Relaxed surfaces of HfZr2Se6 (P-3m1)

Miller indices refer to the conventional cell with roughly a = 3.8 Å, c = 22.0 Å. A slab's termination, or an adsorbate's site, needn't be the most stable one. Unless it was free, the lattice is the bulk crystal's, which may come from another functional.

A (0001) slab (1 Hf, 6 Se and 2 Zr atoms), relaxed in r2SCAN+rVV10:
9
Lattice="3.7757 0 0 -1.8879 3.2699 0 0 0 30.5296" pbc="T T F"
Se 1.888 1.09 7.493
Zr 0 0 9.066
Se 0 2.18 10.639
Se 1.888 1.09 13.717
Hf 0 0 15.265
Se 0 2.18 16.813
Se 1.888 1.09 19.891
Zr 0 0 21.464
Se 0 2.18 23.036
